Relaxed structures: I4/mmm Rb2HgO2(110) on C2/c LaNbO4(010)

2 cells of Rb2HgO2(110) on 3 of LaNbO4(010), with [1-1-1] along [102]; the film is strained by +3.5% and +1.2% in the plane and −1.6% along its normal. The learned potential PET-MAD placed the film on the substrate, for up to three pairs of terminations. DFT then relaxed up to 6 Å on each side of the interface, with the rest of the substrate held and the rest of the film rigid, and the same atoms of each slab alone.

The interface (14 Hg, 24 La, 24 Nb, 124 O and 28 Rb atoms), relaxed in r2SCAN+rVV10:
214
Lattice="5.6009 5.5417 0 -9.977 5.5417 0 0 0 56" pbc="T T F"
O -5.12 4.471 7.325
O 0.072 4.471 7.325
O -7.044 6.632 7.324
O -1.852 6.632 7.324
O 3.341 6.632 7.324
O -4.712 10.012 7.325
La -3.693 2.777 8.206
La 1.5 2.777 8.206
La -3.284 8.318 8.206
Nb -6.085 5.549 8.434
Nb -0.892 5.549 8.434
Nb 4.3 5.549 8.434
O -0.052 1.27 9.229
O -7.325 4.278 9.228
O -2.132 4.278 9.228
O 3.06 4.278 9.228
O -4.836 6.812 9.229
O 0.356 6.812 9.229
O -4.649 4.208 10.039
O 0.544 4.208 10.039
O -7.513 6.88 10.039
O -2.321 6.88 10.039
O 2.872 6.88 10.039
O -4.241 9.75 10.039
Nb -8.679 5.544 10.798
Nb -3.486 5.544 10.798
Nb 1.706 5.544 10.798
La -1.093 2.775 11.125
La -5.877 8.316 11.125
La -0.684 8.316 11.125
O 0.113 0.822 11.966
O -7.498 4.721 11.968
O -2.306 4.721 11.968
O 2.887 4.721 11.968
O -4.671 6.364 11.966
O 0.521 6.364 11.966
O -2.514 1.942 13.007
O -4.867 3.599 13.007
O 0.325 3.599 13.007
O -7.298 7.484 13.007
O -2.105 7.484 13.007
O -4.459 9.141 13.007
La -6.082 5.542 13.873
La -0.89 5.542 13.873
La 4.303 5.542 13.873
Nb -3.69 2.771 14.173
Nb 1.502 2.771 14.173
Nb -3.282 8.312 14.173
O 0.368 1.461 14.991
O -2.556 4.08 14.991
O 2.637 4.08 14.991
O -4.417 7.003 14.991
O 0.776 7.003 14.991
O -2.147 9.622 14.991
O -2.229 1.461 15.731
O -5.152 4.08 15.731
O 0.041 4.08 15.731
O -7.013 7.003 15.731
O -1.82 7.003 15.731
O -4.744 9.622 15.731
Nb -1.094 2.771 16.549
Nb -5.878 8.312 16.549
Nb -0.686 8.312 16.549
La -8.679 5.542 16.849
La -3.486 5.542 16.849
La 1.706 5.542 16.849
O 0.083 1.942 17.715
O -2.271 3.599 17.715
O 2.922 3.599 17.715
O -4.702 7.484 17.715
O 0.491 7.484 17.715
O -1.863 9.141 17.715
O -4.906 4.713 18.74
O 0.287 4.713 18.74
O -7.259 6.37 18.74
O -2.067 6.37 18.74
O 3.126 6.37 18.74
O -4.497 10.255 18.74
La -3.69 2.771 19.606
La 1.502 2.771 19.606
La -3.282 8.312 19.606
Nb -6.082 5.542 19.907
Nb -0.89 5.542 19.907
Nb 4.303 5.542 19.907
O -0.164 1.31 20.724
O -7.217 4.232 20.724
O -2.025 4.232 20.724
O 3.168 4.232 20.724
O -4.948 6.851 20.724
O 0.245 6.851 20.724
O -4.621 4.232 21.465
O 0.572 4.232 21.465
O -7.544 6.851 21.465
O -2.352 6.851 21.465
O 2.841 6.851 21.465
O -4.213 9.774 21.465
Nb -8.679 5.542 22.282
Nb -3.486 5.542 22.282
Nb 1.706 5.542 22.282
La -1.094 2.771 22.582
La -5.878 8.312 22.582
La -0.686 8.312 22.582
O 0.121 0.829 23.449
O -7.502 4.713 23.449
O -2.309 4.713 23.449
O 2.883 4.713 23.449
O -4.663 6.37 23.449
O 0.53 6.37 23.449
O -2.51 1.948 24.511
O -4.847 3.604 24.468
O 0.335 3.613 24.479
O -7.321 7.47 24.475
O -2.112 7.454 24.462
O -4.462 9.154 24.504
La -6.105 5.533 25.333
La -0.89 5.532 25.357
La 4.316 5.559 25.352
Nb 1.495 2.772 25.648
Nb -3.268 8.289 25.632
Nb -3.702 2.781 25.668
O 0.71 7.016 26.436
O -4.52 7.066 26.445
O -2.141 9.596 26.417
O 0.308 1.513 26.457
O 2.722 4.028 26.45
O -2.491 4.061 26.477
O -5.029 4.01 27.162
O 0.171 4.119 27.216
O -7.073 6.912 27.203
O -1.983 7 27.222
O -2.337 1.514 27.273
O -4.746 9.765 27.322
Nb -0.671 8.232 27.925
Nb -5.885 8.3 27.911
Nb -1.114 2.882 27.962
La -3.647 5.5 28.384
La 1.838 5.522 28.372
La -8.69 5.57 28.383
O -1.527 9.396 29.046
O -0.105 1.931 29.149
O 2.907 3.423 29.137
O 0.249 7.199 29.125
O -4.761 7.479 29.113
O -1.993 3.926 29.211
O 2.599 5.694 30.696
O -4.474 5.099 30.789
O -9.02 5.469 30.864
Hg 4.573 5.572 30.858
Rb 0.283 3.962 31.243
Rb -6.254 7.24 31.303
Rb -4.094 2.401 31.459
Hg -2.757 5.763 31.535
Rb -1.643 9.121 31.624
O -1.004 6.391 32.072
O 0.32 3.653 34.244
Rb 2.839 4.787 34.157
O -5.669 7.602 34.199
Hg -1.53 2.963 34.298
Rb -4.962 4.744 34.333
Rb -8.363 6.599 34.262
Hg -3.879 8.448 34.317
O -3.358 2.233 34.355
O -2.115 9.331 34.439
Rb -0.329 6.647 34.506
O 1.131 1.189 37.153
Rb 0.563 3.933 37.156
O -4.456 4.685 37.156
O 3.333 4.685 37.156
Hg -2.76 5.713 37.158
Hg 5.029 5.713 37.158
O -1.058 6.731 37.153
Rb -6.079 7.481 37.156
Rb 1.71 7.481 37.156
Rb -1.625 9.474 37.156
O -3.362 1.914 40.001
Hg -1.666 2.942 40.003
O 0.036 3.96 39.998
Rb -4.985 4.71 40.001
Rb 2.804 4.71 40.001
Rb -8.32 6.703 40.001
Rb -0.531 6.703 40.001
O -5.55 7.456 40.001
Hg -3.854 8.484 40.003
O -2.152 9.502 39.998
O 1.131 1.189 42.843
Rb 0.563 3.933 42.846
O -4.456 4.685 42.847
O 3.333 4.685 42.847
Hg -2.76 5.713 42.848
Hg 5.029 5.713 42.848
O -1.058 6.731 42.843
Rb -6.079 7.481 42.846
Rb 1.71 7.481 42.846
Rb -1.625 9.474 42.846
Hg -1.668 2.943 45.746
O 0.129 3.769 45.749
Rb -4.993 4.741 45.683
Rb 2.796 4.741 45.683
Rb -8.317 6.683 45.683
Rb -0.528 6.683 45.683
Hg -3.856 8.485 45.746
O -2.059 9.311 45.749
O -3.464 2.113 45.751
O -5.652 7.655 45.751
O -4.571 4.904 48.506
O 3.218 4.904 48.506
Hg -2.765 5.71 48.524
Hg 5.023 5.71 48.524
O -8.749 6.513 48.501
O -0.96 6.513 48.501
Rb 0.623 3.908 48.578
Rb -6.148 7.515 48.576
Rb 1.641 7.515 48.576
Rb -1.565 9.45 48.578

The strained slab of I4/mmm Rb2HgO2(110) alone (14 Hg, 28 O and 28 Rb atoms), relaxed in r2SCAN+rVV10:
70
Lattice="5.6009 5.5417 0 -9.977 5.5417 0 0 0 30.24" pbc="T T F"
Rb 0.605 3.867 6.563
O -4.589 4.869 6.639
O 3.201 4.869 6.638
Hg -2.782 5.665 6.632
Hg 5.008 5.665 6.631
O -8.763 6.461 6.639
O -0.974 6.461 6.64
Rb -6.166 7.466 6.564
Rb 1.621 7.466 6.564
Rb -1.584 9.41 6.562
O -3.478 2.068 9.389
Hg -1.684 2.895 9.389
O 0.109 3.722 9.389
Rb -5.008 4.696 9.441
Rb 2.783 4.697 9.441
Rb -8.34 6.634 9.44
Rb -0.55 6.634 9.441
O -5.666 7.61 9.389
Hg -3.873 8.436 9.389
O -2.079 9.263 9.388
O 1.108 1.144 12.272
Rb 0.541 3.888 12.275
O -4.478 4.64 12.275
O 3.311 4.64 12.275
Hg -2.782 5.668 12.277
Hg 5.007 5.668 12.277
O -1.08 6.686 12.272
Rb -6.101 7.436 12.275
Rb 1.688 7.436 12.275
Rb -1.647 9.429 12.275
Hg -1.688 2.897 15.122
O 0.014 3.915 15.117
Rb -5.007 4.665 15.12
Rb 2.782 4.665 15.12
Rb -8.342 6.659 15.12
Rb -0.553 6.658 15.12
O -5.572 7.411 15.121
O 2.217 7.411 15.121
Hg -3.876 8.439 15.122
O -2.174 9.457 15.117
O 1.108 1.144 17.963
Rb 0.541 3.888 17.966
O -4.478 4.64 17.966
O 3.311 4.64 17.966
Hg -2.782 5.668 17.968
Hg 5.007 5.668 17.968
O -1.08 6.686 17.963
Rb -6.101 7.436 17.965
Rb 1.688 7.436 17.965
Rb -1.647 9.429 17.966
Rb -5.015 4.696 20.803
Rb 2.774 4.696 20.803
Rb -8.339 6.638 20.803
Rb -0.55 6.638 20.803
O -3.486 2.069 20.87
Hg -1.69 2.899 20.865
O 0.107 3.725 20.868
O -5.674 7.61 20.87
Hg -3.878 8.44 20.865
O -2.081 9.266 20.868
O -4.593 4.859 23.626
O 3.196 4.859 23.626
Hg -2.788 5.665 23.644
Hg 5.001 5.665 23.644
O -8.771 6.468 23.62
O -0.982 6.468 23.62
Rb 0.601 3.863 23.698
Rb -6.17 7.47 23.696
Rb 1.619 7.47 23.696
Rb -1.587 9.405 23.698
